Relaxed structures from a DFT study of WOCl3 (P42/mnm)

They can include metastable forms and reference structures, such as a clean host or a free molecule. Learned potentials proposed many of the starting structures, and made any amorphous part.

A crystal (WOCl3), relaxed in rev-vdW-DF2:
{"group": "P4_2/mnm", "cell": {"a": 10.863, "c": 3.765}, "sites": [["Cl", "4g", 0.1253, 0.1253, 0.5], ["Cl", "8i", 0.1012, 0.6894, 0.5], ["O", "4g", 0.0895, 0.9105, 0], ["W", "4f", 0.0975, 0.9025, 0.5]]}
